Relaxed surfaces of Ti3Ga (P63/mmc)

Miller indices refer to the conventional cell with roughly a = 5.7 Å, c = 4.6 Å. A slab's termination, or an adsorbate's site, needn't be the most stable one. Unless it was free, the lattice is the bulk crystal's, which may come from another functional.

A (0001) slab (6 Ga and 18 Ti atoms), relaxed in r2SCAN:
24
Lattice="5.6835 0 0 -2.8417 4.9221 0 0 0 26.2506" pbc="T T F"
Ga 2.842 1.641 7.337
Ti 0 1.689 7.413
Ti -1.379 4.078 7.413
Ti 1.379 4.078 7.413
Ti 1.449 0.837 9.627
Ti 4.234 0.837 9.627
Ti 2.842 3.249 9.627
Ga 0 3.281 9.675
Ga 2.842 1.641 11.963
Ti 0 1.68 11.988
Ti -1.387 4.082 11.988
Ti 1.387 4.082 11.988
Ti 1.455 0.84 14.262
Ti 4.229 0.84 14.262
Ti 2.842 3.242 14.262
Ga 0 3.281 14.288
Ga 2.842 1.641 16.576
Ti 0 1.674 16.623
Ti -1.392 4.085 16.623
Ti 1.392 4.085 16.623
Ti 1.462 0.844 18.837
Ti 4.221 0.844 18.837
Ti 2.842 3.233 18.837
Ga 0 3.281 18.914

A (10-10) slab (6 Ga and 18 Ti atoms), relaxed in r2SCAN:
24
Lattice="4.6202 0 0 0 5.6835 0 0 0 27.9039" pbc="T T F"
Ti 3.465 2.842 7.32
Ga 3.465 0 7.438
Ti 1.155 1.42 8.187
Ti 1.155 4.263 8.187
Ti 3.465 1.415 9.887
Ti 3.465 4.269 9.887
Ga 1.155 0 10.636
Ti 1.155 2.842 10.721
Ti 3.465 0 12.266
Ga 3.465 2.842 12.325
Ti 1.155 1.452 13.104
Ti 1.155 4.231 13.104
Ti 3.465 1.452 14.8
Ti 3.465 4.231 14.8
Ti 1.155 0 15.638
Ga 1.155 2.842 15.579
Ti 3.465 2.842 17.183
Ga 3.465 0 17.268
Ti 1.155 1.415 18.017
Ti 1.155 4.269 18.017
Ti 3.465 1.42 19.717
Ti 3.465 4.263 19.717
Ga 1.155 0 20.466
Ti 1.155 2.842 20.584

A (20-21) slab (10 Ga and 30 Ti atoms), relaxed in r2SCAN:
40
Lattice="5.6835 0 0 2.8417 10.4696 0 0 0 23.785" pbc="T T F"
Ti 5.683 4.269 7.41
Ga 2.842 4.45 7.411
Ti 4.266 9.632 7.436
Ti 7.101 9.632 7.436
Ga 5.683 1.5 7.745
Ti 2.842 1.622 7.702
Ti 4.305 6.719 7.781
Ti 7.062 6.719 7.781
Ti 1.386 3.217 9.491
Ti 4.297 3.217 9.491
Ga 2.842 8.435 9.51
Ti 5.683 8.402 9.579
Ti 1.407 0.349 9.921
Ti 4.277 0.349 9.921
Ga 5.683 5.607 9.895
Ti 2.842 5.675 9.887
Ti 2.842 1.973 11.734
Ga 5.683 2.01 11.691
Ti 4.293 7.266 11.698
Ti 7.074 7.266 11.698
Ti 1.391 4.417 12.087
Ti 4.293 4.417 12.087
Ti 2.842 9.71 12.052
Ga 5.683 9.673 12.094
Ti 1.435 0.865 13.865
Ti 4.248 0.865 13.865
Ti 2.842 6.008 13.898
Ga 5.683 6.076 13.89
Ti 5.683 3.281 14.206
Ga 2.842 3.248 14.275
Ti 4.297 8.466 14.294
Ti 7.07 8.466 14.294
Ti 1.379 4.964 16.004
Ti 4.305 4.964 16.004
Ga 5.683 10.183 16.04
Ti 2.842 10.061 16.083
Ti 1.418 2.052 16.349
Ti 4.266 2.052 16.349
Ga 2.842 7.234 16.374
Ti 5.683 7.414 16.375

A (30-31) slab (14 Ga and 42 Ti atoms), relaxed in r2SCAN:
56
Lattice="5.6835 0 0 2.8417 14.7087 0 0 0 24.8236" pbc="T T F"
Ti 2.842 2.15 7.481
Ga 5.683 2.172 7.474
Ti 4.241 14.516 7.477
Ti 7.126 14.516 7.477
Ti 5.683 9.22 8.188
Ga 2.842 9.404 8.154
Ti 4.302 11.702 8.233
Ti 7.065 11.702 8.233
Ti 2.842 6.679 8.767
Ti 1.412 4.081 8.935
Ti 4.272 4.081 8.935
Ga 5.683 6.503 8.905
Ga 2.842 13.626 9.706
Ti 1.381 1.338 9.803
Ti 4.302 1.338 9.803
Ti 5.683 13.636 9.765
Ti 4.293 8.449 10.375
Ti 7.074 8.449 10.375
Ti 2.842 10.941 10.464
Ga 5.683 10.889 10.468
Ti 1.425 5.672 11.217
Ti 4.258 5.672 11.217
Ti 2.842 3.203 11.323
Ga 5.683 3.27 11.257
Ti 4.298 12.793 12.018
Ti 7.069 12.793 12.018
Ga 2.842 0.528 12.107
Ti 5.683 0.544 12.051
Ga 5.683 7.593 12.716
Ti 2.842 7.576 12.772
Ti 4.298 10.036 12.805
Ti 7.069 10.036 12.805
Ti 5.683 4.917 13.501
Ti 1.416 2.449 13.606
Ti 4.267 2.449 13.606
Ga 2.842 4.851 13.567
Ti 2.842 11.888 14.36
Ga 5.683 11.94 14.355
Ti 4.293 14.38 14.449
Ti 7.074 14.38 14.449
Ti 1.461 6.782 15.02
Ti 4.223 6.782 15.02
Ga 2.842 9.203 15.118
Ti 5.683 9.193 15.059
Ga 2.842 1.618 15.918
Ti 1.43 4.04 15.888
Ti 4.253 4.04 15.888
Ti 5.683 1.441 16.057
Ti 4.302 11.127 16.591
Ti 7.065 11.127 16.591
Ti 5.683 13.609 16.636
Ga 2.842 13.425 16.67
Ga 2.842 5.949 17.349
Ti 5.683 5.97 17.343
Ti 4.241 8.313 17.346
Ti 7.126 8.313 17.346
